Relaxed structures: Pm-3m NiAl(110) on P-3m1 La2O2S(0001)

5 cells of NiAl(110) on 4 of La2O2S(0001), with [1-10] along [11-20]; the film is strained by +0.0% and −2.0% in the plane and +1.0% along its normal. The learned potential PET-MAD placed the film on the substrate, for up to three pairs of terminations. DFT then relaxed up to 6 Å on each side of the interface, with the rest of the substrate held and the rest of the film rigid, and the same atoms of each slab alone.

The interface (30 Al, 24 La, 30 Ni, 24 O and 12 S atoms), relaxed in r2SCAN+rVV10:
120
Lattice="4.0424 0 0 0 14.0033 0 0 0 44.8" pbc="T T F"
O 4.037 2.33 6.619
O 2.016 5.831 6.619
O 4.037 9.332 6.619
O 2.016 12.833 6.619
La 2.015 1.164 7.187
La 4.036 4.665 7.187
La 2.015 8.166 7.187
La 4.036 11.666 7.187
S 4.037 0.001 9.154
S 2.016 3.501 9.154
S 4.037 7.002 9.154
S 2.016 10.503 9.154
La 4.035 2.331 11.112
La 2.014 5.832 11.112
La 4.035 9.332 11.112
La 2.014 12.833 11.112
O 2.021 1.167 11.744
O 0 4.668 11.744
O 2.021 8.169 11.744
O 0 11.669 11.744
O 0 2.334 13.524
O 2.021 5.835 13.524
O 0 9.336 13.524
O 2.021 12.836 13.524
La 2.021 1.167 14.158
La 0 4.668 14.158
La 2.021 8.169 14.158
La 0 11.669 14.158
S 0 0 16.1
S 2.021 3.501 16.1
S 0 7.002 16.1
S 2.021 10.502 16.1
La 0 2.334 18.041
La 2.021 5.835 18.041
La 0 9.336 18.041
La 2.021 12.836 18.041
O 2.021 1.167 18.675
O 0 4.668 18.675
O 2.021 8.169 18.675
O 0 11.669 18.675
O 0 2.334 20.455
O 2.021 5.835 20.455
O 0 9.336 20.455
O 2.021 12.836 20.455
La 2.021 1.161 21.077
La 4.042 4.668 21.07
La 2.021 8.18 21.085
La 4.042 11.66 21.106
S 2.02 3.437 22.912
S 4.041 7.094 22.985
S 2.019 10.487 23.122
S 4.04 13.999 23.081
La 2.021 5.754 24.758
La 4.038 2.429 24.911
La 2.017 12.836 25.025
O 0 4.678 25.113
La 4.038 9.31 25.118
O 4.038 11.664 25.524
O 2.016 1.39 25.696
O 2.015 8.005 25.671
Al 2.014 1.762 27.515
Al 2.013 7.628 27.502
Ni 4.034 11.716 27.545
Al 2.012 4.661 28.046
Ni 4.034 3.183 28.125
Ni 4.033 6.159 28.093
Al 2.013 10.335 28.101
Ni 4.034 0.49 28.165
Ni 4.034 8.887 28.176
Al 2.013 13.046 28.195
Al 4.032 4.688 30.025
Ni 2.011 6.126 30.042
Al 4.033 10.343 30.02
Al 4.033 13.041 30.037
Ni 2.012 0.49 30.102
Al 4.033 1.866 30.075
Ni 2.011 3.243 30.061
Al 4.032 7.49 30.06
Ni 2.012 8.89 30.076
Ni 2.011 11.678 30.235
Ni 4.032 0.487 32.094
Al 2.011 1.892 32.123
Ni 4.032 3.3 32.08
Al 2.011 4.688 32.076
Ni 4.032 6.075 32.082
Al 2.011 7.478 32.11
Ni 4.032 8.876 32.08
Al 2.011 10.261 32.141
Ni 4.032 11.681 32.114
Al 2.011 13.103 32.141
Al 4.032 1.883 34.149
Al 4.032 4.684 34.149
Al 4.032 7.485 34.149
Al 4.032 10.285 34.149
Al 4.032 13.086 34.149
Ni 2.011 0.483 34.158
Ni 2.011 3.283 34.158
Ni 2.011 6.084 34.158
Ni 2.011 8.885 34.158
Ni 2.011 11.685 34.158
Ni 4.032 0.482 36.145
Ni 4.032 3.283 36.145
Ni 4.032 6.084 36.145
Ni 4.032 8.884 36.145
Ni 4.032 11.685 36.145
Al 2.011 1.883 36.197
Al 2.011 4.684 36.197
Al 2.011 7.485 36.197
Al 2.011 10.285 36.197
Al 2.011 13.086 36.197
Ni 2.01 0.483 38.141
Ni 2.01 3.284 38.141
Ni 2.01 6.084 38.141
Ni 2.01 8.885 38.141
Ni 2.01 11.686 38.141
Al 4.032 1.884 38.284
Al 4.032 4.685 38.284
Al 4.032 7.486 38.284
Al 4.032 10.286 38.284
Al 4.032 13.087 38.284

The strained slab of Pm-3m NiAl(110) alone (30 Al and 30 Ni atoms), relaxed in r2SCAN+rVV10:
60
Lattice="4.0424 0 0 0 14.0033 0 0 0 24" pbc="T T F"
Al 2.007 1.878 6.803
Al 2.007 4.679 6.803
Al 2.007 7.48 6.803
Al 2.007 10.28 6.803
Al 2.007 13.081 6.803
Ni 4.029 0.478 7.005
Ni 4.029 3.278 7.005
Ni 4.029 6.079 7.005
Ni 4.029 8.88 7.005
Ni 4.029 11.681 7.005
Ni 2.008 0.478 8.938
Al 4.029 1.878 8.933
Ni 2.008 3.278 8.938
Al 4.029 4.679 8.933
Ni 2.008 6.079 8.938
Al 4.029 7.479 8.933
Ni 2.008 8.88 8.938
Al 4.029 10.28 8.933
Ni 2.008 11.681 8.938
Al 4.029 13.081 8.933
Ni 4.029 0.478 10.96
Al 2.008 1.878 10.976
Ni 4.029 3.279 10.96
Al 2.008 4.679 10.976
Ni 4.029 6.079 10.96
Al 2.008 7.48 10.976
Ni 4.029 8.88 10.96
Al 2.008 10.28 10.976
Ni 4.029 11.681 10.96
Al 2.008 13.081 10.976
Ni 2.008 0.478 13.02
Al 4.029 1.878 13.011
Ni 2.008 3.278 13.02
Al 4.029 4.679 13.011
Ni 2.008 6.079 13.02
Al 4.029 7.48 13.011
Ni 2.008 8.88 13.02
Al 4.029 10.28 13.011
Ni 2.008 11.68 13.02
Al 4.029 13.081 13.011
Ni 4.03 0.477 15.008
Ni 4.03 3.278 15.008
Ni 4.03 6.079 15.008
Ni 4.03 8.88 15.008
Ni 4.03 11.68 15.008
Al 2.009 1.878 15.059
Al 2.009 4.679 15.059
Al 2.009 7.48 15.059
Al 2.009 10.28 15.059
Al 2.009 13.081 15.059
Ni 2.008 0.478 17.003
Ni 2.008 3.279 17.003
Ni 2.008 6.079 17.003
Ni 2.008 8.88 17.003
Ni 2.008 11.681 17.003
Al 4.029 1.879 17.147
Al 4.029 4.68 17.147
Al 4.029 7.481 17.147
Al 4.029 10.281 17.147
Al 4.029 13.082 17.147
